Relaxed structures from a DFT study of P substituting for Si at the (211) twin boundary in C11b WSi2

They can include metastable forms and reference structures, such as a clean host or a free molecule. Learned potentials proposed many of the starting structures, and made any amorphous part.

A slab (PSi107W54), relaxed in r2SCAN with the first 27 atoms held:
162
Lattice="9.3358 3.9674 0 -2.8725 7.9348 0 0 0 38.05" pbc="T T F"
Si 0.029 4.459 16.328
Si 7.211 4.459 16.328
Si 2.183 8.426 16.328
W 5.057 3.091 16.752
W 0.03 7.058 16.752
W 7.212 7.058 16.752
Si 2.868 1.698 17.099
Si 5.023 5.665 17.099
Si 7.177 9.633 17.099
W 0.805 2.892 18.322
Si 3.208 4.113 18.301
Si 0.98 5.388 18.327
Si 8.161 5.387 18.327
W 2.959 6.859 18.322
Si -1.819 8.081 18.301
Si 5.363 8.081 18.301
Si 3.134 9.355 18.327
W 5.113 10.826 18.322
Si 2.838 1.694 19.545
Si 4.993 5.662 19.545
Si 7.147 9.629 19.545
W 5.024 3.082 19.888
W -0.003 7.05 19.888
W 7.179 7.05 19.888
Si 0.002 4.45 20.311
Si 7.183 4.449 20.311
Si 2.156 8.417 20.311
P 1.192 6.31 6.502
Si 8.404 6.35 6.48
Si 3.369 10.29 6.491
W -0.692 4.845 7.067
W 6.449 4.819 7.051
W 1.418 8.751 7.07
Si 4.259 3.489 7.411
Si -0.756 7.459 7.441
Si 6.433 7.467 7.412
Si 2.18 2.011 7.833
Si 4.341 5.977 7.849
Si 6.492 9.94 7.842
W 2.154 4.651 8.349
W 0.002 0.673 8.357
W 4.317 8.593 8.356
Si 0.028 3.209 8.732
Si 7.207 3.203 8.723
Si 2.183 7.17 8.767
Si -0.007 5.77 9.305
Si 7.185 5.775 9.269
Si 2.163 9.745 9.268
W 5.036 4.36 9.78
W 0.014 8.331 9.779
W 7.192 8.332 9.785
Si 2.882 2.957 10.203
Si -2.149 6.932 10.198
Si 5.039 6.927 10.198
Si 0.73 1.538 10.643
Si 2.886 5.5 10.645
Si 5.036 9.471 10.641
W 7.916 4.107 11.15
W 0.738 4.106 11.154
W 2.891 8.074 11.154
Si 5.769 2.705 11.622
Si 0.743 6.674 11.628
Si 7.923 6.673 11.621
Si -1.424 5.253 12.092
Si 5.76 5.252 12.088
Si 0.735 9.22 12.093
W 3.608 3.847 12.566
W -1.418 7.817 12.565
W 5.761 7.816 12.566
Si 1.462 2.45 13.049
Si 3.617 6.418 13.047
Si 5.769 10.386 13.046
Si 1.448 4.994 13.472
Si 8.628 4.995 13.47
Si 3.603 8.963 13.473
W -0.699 3.582 13.98
W 6.483 3.582 13.98
W 1.456 7.549 13.981
Si 4.332 2.187 14.458
Si -0.695 6.154 14.458
Si 6.487 6.154 14.457
Si 4.301 4.722 14.889
Si -0.726 8.69 14.89
Si 6.455 8.69 14.889
W 2.158 3.325 15.371
W 4.312 7.293 15.371
W 6.467 11.261 15.37
Si 0.049 1.916 15.871
Si 2.204 5.884 15.872
Si 4.358 9.851 15.871
Si 0.023 1.909 20.77
Si 2.177 5.877 20.77
Si 4.331 9.844 20.77
W 2.13 3.316 21.281
W 4.284 7.284 21.281
W 6.439 11.251 21.281
Si 4.271 4.712 21.75
Si -0.756 8.68 21.751
Si 6.425 8.68 21.751
Si 4.302 2.175 22.184
Si -0.725 6.143 22.184
Si 6.457 6.143 22.184
W -0.732 3.571 22.658
W 6.449 3.571 22.658
W 1.422 7.538 22.658
Si 1.415 4.988 23.167
Si 8.597 4.988 23.167
Si 3.57 8.956 23.167
Si 1.431 2.443 23.589
Si 3.586 6.41 23.589
Si 5.74 10.378 23.589
W 3.58 3.841 24.088
W -1.447 7.808 24.088
W 5.735 7.808 24.088
Si -1.451 5.239 24.561
Si 5.73 5.239 24.561
Si 0.703 9.206 24.561
Si 5.731 2.698 25.028
Si 0.704 6.666 25.028
Si 7.886 6.666 25.028
W 0.701 4.099 25.479
W 7.883 4.099 25.479
W 2.856 8.067 25.479
Si 0.706 1.535 25.962
Si 2.86 5.502 25.962
Si 5.015 9.47 25.962
Si 2.862 2.952 26.434
Si -2.165 6.919 26.434
Si 5.016 6.919 26.434
W 5.015 4.355 26.9
W -0.012 8.322 26.9
W 7.17 8.322 26.9
Si -0.021 5.753 27.41
Si 7.161 5.753 27.41
Si 2.134 9.72 27.41
Si -0.021 3.21 27.858
Si 7.16 3.21 27.858
Si 2.133 7.178 27.858
W -0.02 0.646 28.268
W 2.135 4.614 28.268
W 4.289 8.581 28.268
Si 2.125 2.058 28.782
Si 4.28 6.025 28.782
Si 6.434 9.992 28.782
Si 4.304 3.452 29.322
Si -0.723 7.419 29.322
Si 6.459 7.419 29.322
W -0.747 4.877 29.694
W 6.434 4.877 29.693
W 1.407 8.845 29.694
Si -0.728 2.254 30.209
Si 1.426 6.222 30.209
Si 3.58 10.189 30.209
Si 1.368 3.743 30.64
Si 8.549 3.743 30.64
Si 3.522 7.71 30.64
W 1.395 1.1 30.996
W 3.55 5.067 30.996
W 5.704 9.035 30.996
Si 3.356 2.613 31.559
Si -1.671 6.581 31.559
Si 5.511 6.58 31.559

A slab (PSi107W54), relaxed in r2SCAN with the first 27 atoms held:
162
Lattice="9.3358 3.9674 0 -2.8725 7.9348 0 0 0 38.05" pbc="T T F"
Si 0.029 4.459 16.328
Si 7.211 4.459 16.328
Si 2.183 8.426 16.328
W 5.057 3.091 16.752
W 0.03 7.058 16.752
W 7.212 7.058 16.752
Si 2.868 1.698 17.099
Si 5.023 5.665 17.099
Si 7.177 9.633 17.099
W 0.805 2.892 18.322
Si 3.208 4.113 18.301
Si 0.98 5.388 18.327
Si 8.161 5.387 18.327
W 2.959 6.859 18.322
Si -1.819 8.081 18.301
Si 5.363 8.081 18.301
Si 3.134 9.355 18.327
W 5.113 10.826 18.322
Si 2.838 1.694 19.545
Si 4.993 5.662 19.545
Si 7.147 9.629 19.545
W 5.024 3.082 19.888
W -0.003 7.05 19.888
W 7.179 7.05 19.888
Si 0.002 4.45 20.311
Si 7.183 4.449 20.311
Si 2.156 8.417 20.311
Si 1.235 6.332 6.495
Si 8.416 6.332 6.495
Si 3.389 10.3 6.495
W -0.725 4.819 7.058
W 6.456 4.819 7.058
W 1.429 8.787 7.058
Si 4.274 3.494 7.414
Si -0.753 7.462 7.414
Si 6.428 7.462 7.414
Si 2.178 2.005 7.846
Si 4.332 5.973 7.846
Si 6.486 9.94 7.846
W 0.004 0.66 8.361
W 2.158 4.627 8.361
W 4.313 8.595 8.361
Si 0.028 3.203 8.73
Si 7.209 3.203 8.73
Si 2.182 7.17 8.73
Si 0.004 5.776 9.274
Si 7.186 5.776 9.274
Si 2.159 9.743 9.274
W 5.041 4.364 9.784
W 0.014 8.332 9.784
W 7.195 8.332 9.784
Si 2.884 2.96 10.198
Si -2.143 6.928 10.198
Si 5.039 6.928 10.198
Si 0.731 1.537 10.645
Si 2.885 5.504 10.645
Si 5.04 9.472 10.645
W 0.737 4.106 11.155
W 7.918 4.106 11.155
W 2.891 8.074 11.155
Si 5.768 2.704 11.622
Si 0.741 6.672 11.622
Si 7.923 6.672 11.622
Si -1.421 5.253 12.089
Si 5.76 5.253 12.089
Si 0.734 9.22 12.089
W 3.608 3.849 12.567
W -1.419 7.816 12.567
W 5.763 7.816 12.567
Si 1.462 2.45 13.047
Si 3.616 6.418 13.047
Si 5.771 10.385 13.047
Si 1.448 4.995 13.471
Si 8.629 4.995 13.471
Si 3.602 8.962 13.471
W -0.699 3.582 13.981
W 6.482 3.582 13.981
W 1.456 7.549 13.981
Si 4.332 2.186 14.457
Si -0.695 6.153 14.457
Si 6.487 6.153 14.457
Si 4.301 4.723 14.888
Si -0.726 8.69 14.888
Si 6.455 8.69 14.889
W 2.158 3.325 15.372
W 4.312 7.293 15.372
W 6.467 11.26 15.372
Si 0.05 1.916 15.87
Si 2.204 5.884 15.87
Si 4.358 9.851 15.87
Si 0.023 1.91 20.769
Si 2.178 5.877 20.768
Si 4.332 9.845 20.769
W 2.13 3.317 21.282
W 4.284 7.284 21.282
W 6.439 11.252 21.283
Si 4.271 4.713 21.75
Si -0.756 8.68 21.75
Si 6.425 8.68 21.75
Si 4.302 2.176 22.183
Si -0.724 6.144 22.183
Si 6.457 6.144 22.184
W -0.733 3.572 22.659
W 6.448 3.572 22.658
W 1.422 7.539 22.658
Si 1.415 4.988 23.165
Si 8.596 4.989 23.166
Si 3.57 8.957 23.165
Si 1.431 2.444 23.587
Si 3.586 6.412 23.589
Si 5.739 10.38 23.589
W 3.58 3.842 24.09
W -1.445 7.81 24.092
W 5.736 7.81 24.091
Si -1.452 5.239 24.559
Si 5.729 5.239 24.563
Si 0.705 9.207 24.559
Si 5.731 2.7 25.028
Si 0.707 6.668 25.022
Si 7.885 6.668 25.028
W 0.704 4.1 25.48
W 7.882 4.102 25.48
W 2.855 8.07 25.476
Si 0.703 1.537 25.96
Si 2.86 5.502 25.962
Si 5.013 9.473 25.96
Si 2.865 2.953 26.428
Si -2.168 6.922 26.429
Si 5.017 6.922 26.431
W 5.007 4.355 26.904
W -0.009 8.324 26.907
W 7.171 8.324 26.908
Si -0.025 5.754 27.389
Si 7.152 5.752 27.412
Si 2.134 9.724 27.418
Si 2.146 7.185 27.835
Si -0.024 3.212 27.859
Si 7.16 3.213 27.857
W -0.021 0.65 28.266
W 2.12 4.633 28.286
W 4.288 8.585 28.265
Si 2.129 2.059 28.776
Si 4.291 6.031 28.78
Si 6.431 9.987 28.781
Si 4.301 3.457 29.342
Si -0.776 7.434 29.277
Si 6.462 7.418 29.325
W -0.71 4.902 29.692
W 6.437 4.88 29.694
W 1.409 8.828 29.7
Si -0.73 2.243 30.218
P 1.41 6.194 30.163
Si 3.588 10.198 30.211
Si 1.349 3.672 30.643
Si 8.552 3.736 30.644
Si 3.547 7.746 30.653
W 1.406 1.085 30.991
W 3.467 5.1 30.971
W 5.72 9.032 30.997
Si 3.352 2.618 31.573
Si -1.682 6.577 31.583
Si 5.489 6.564 31.571

A slab (PSi107W54), relaxed in r2SCAN with the first 27 atoms held:
162
Lattice="9.3358 3.9674 0 -2.8725 7.9348 0 0 0 38.05" pbc="T T F"
Si 0.029 4.459 16.328
Si 7.211 4.459 16.328
Si 2.183 8.426 16.328
W 5.057 3.091 16.752
W 0.03 7.058 16.752
W 7.212 7.058 16.752
Si 2.868 1.698 17.099
Si 5.023 5.665 17.099
Si 7.177 9.633 17.099
W 0.805 2.892 18.322
Si 3.208 4.113 18.301
Si 0.98 5.388 18.327
Si 8.161 5.387 18.327
W 2.959 6.859 18.322
Si -1.819 8.081 18.301
Si 5.363 8.081 18.301
Si 3.134 9.355 18.327
W 5.113 10.826 18.322
Si 2.838 1.694 19.545
Si 4.993 5.662 19.545
Si 7.147 9.629 19.545
W 5.024 3.082 19.888
W -0.003 7.05 19.888
W 7.179 7.05 19.888
Si 0.002 4.45 20.311
Si 7.183 4.449 20.311
Si 2.156 8.417 20.311
Si 1.295 6.292 6.5
Si 8.409 6.363 6.484
Si 3.363 10.295 6.482
W 6.458 4.823 7.051
W -0.745 4.861 7.07
W 1.39 8.773 7.078
Si 4.273 3.51 7.413
P -0.713 7.478 7.432
Si 6.417 7.459 7.409
Si 4.333 5.982 7.844
Si 2.189 2.076 7.879
Si 6.444 9.92 7.853
W 0.051 0.65 8.335
W 2.16 4.644 8.377
W 4.301 8.595 8.368
Si 0.018 3.214 8.721
Si 7.204 3.208 8.727
Si 2.188 7.173 8.75
Si 0.001 5.764 9.3
Si 7.187 5.775 9.266
Si 2.16 9.748 9.271
W 5.039 4.366 9.785
W 0.001 8.323 9.759
W 7.196 8.329 9.786
Si 2.887 2.964 10.214
Si -2.149 6.924 10.208
Si 5.04 6.927 10.202
Si 0.73 1.534 10.635
Si 5.033 9.47 10.643
Si 2.887 5.507 10.653
W 7.921 4.108 11.141
W 0.736 4.102 11.154
W 2.885 8.076 11.158
Si 5.77 2.708 11.622
Si 0.741 6.676 11.624
Si 7.922 6.672 11.623
Si -1.423 5.251 12.093
Si 5.76 5.253 12.091
Si 0.736 9.221 12.097
W 3.608 3.849 12.568
W -1.416 7.817 12.562
W 5.762 7.817 12.566
Si 1.461 2.45 13.049
Si 3.616 6.419 13.05
Si 5.77 10.386 13.047
Si 1.447 4.994 13.471
Si 8.63 4.994 13.469
Si 3.603 8.963 13.474
W -0.699 3.581 13.979
W 6.484 3.583 13.978
W 1.454 7.549 13.98
Si 4.333 2.187 14.459
Si -0.695 6.154 14.458
Si 6.487 6.154 14.458
Si 4.301 4.723 14.891
Si -0.727 8.69 14.891
Si 6.455 8.69 14.89
W 2.158 3.325 15.371
W 4.312 7.293 15.371
W 6.468 11.261 15.369
Si 0.049 1.917 15.871
Si 2.204 5.883 15.873
Si 4.358 9.852 15.872
Si 0.023 1.909 20.77
Si 2.177 5.876 20.77
Si 4.331 9.844 20.77
W 2.13 3.316 21.281
W 4.284 7.284 21.281
W 6.439 11.251 21.281
Si 4.271 4.712 21.75
Si -0.756 8.679 21.751
Si 6.426 8.679 21.751
Si 4.302 2.175 22.184
Si -0.724 6.143 22.184
Si 6.457 6.143 22.184
W -0.732 3.571 22.658
W 6.449 3.571 22.658
W 1.422 7.538 22.658
Si 1.415 4.988 23.167
Si 8.597 4.988 23.167
Si 3.57 8.955 23.167
Si 1.431 2.443 23.589
Si 3.586 6.41 23.589
Si 5.74 10.377 23.589
W 3.581 3.84 24.088
W -1.446 7.808 24.088
W 5.735 7.808 24.088
Si -1.451 5.238 24.561
Si 5.731 5.238 24.561
Si 0.704 9.205 24.561
Si 5.732 2.698 25.028
Si 0.705 6.665 25.028
Si 7.886 6.665 25.028
W 0.702 4.098 25.479
W 7.883 4.099 25.479
W 2.856 8.066 25.479
Si 0.706 1.534 25.962
Si 2.861 5.502 25.962
Si 5.015 9.469 25.962
Si 2.863 2.951 26.434
Si -2.164 6.918 26.434
Si 5.017 6.918 26.434
W 5.015 4.354 26.9
W -0.011 8.321 26.9
W 7.17 8.321 26.9
Si -0.02 5.752 27.41
Si 7.161 5.752 27.41
Si 2.134 9.719 27.41
Si -0.021 3.209 27.858
Si 7.161 3.209 27.858
Si 2.134 7.177 27.858
W -0.019 0.645 28.268
W 2.135 4.613 28.268
W 4.29 8.58 28.268
Si 2.126 2.057 28.782
Si 4.28 6.024 28.782
Si 6.435 9.991 28.782
Si 4.305 3.451 29.321
Si -0.722 7.418 29.321
Si 6.459 7.418 29.321
W -0.747 4.876 29.693
W 6.435 4.876 29.693
W 1.408 8.844 29.693
Si -0.728 2.253 30.209
Si 1.426 6.221 30.209
Si 3.581 10.188 30.209
Si 1.368 3.742 30.64
Si 8.55 3.742 30.64
Si 3.523 7.709 30.64
W 1.396 1.099 30.996
W 3.55 5.066 30.996
W 5.705 9.034 30.996
Si 3.357 2.612 31.559
Si -1.67 6.579 31.559
Si 5.511 6.579 31.559
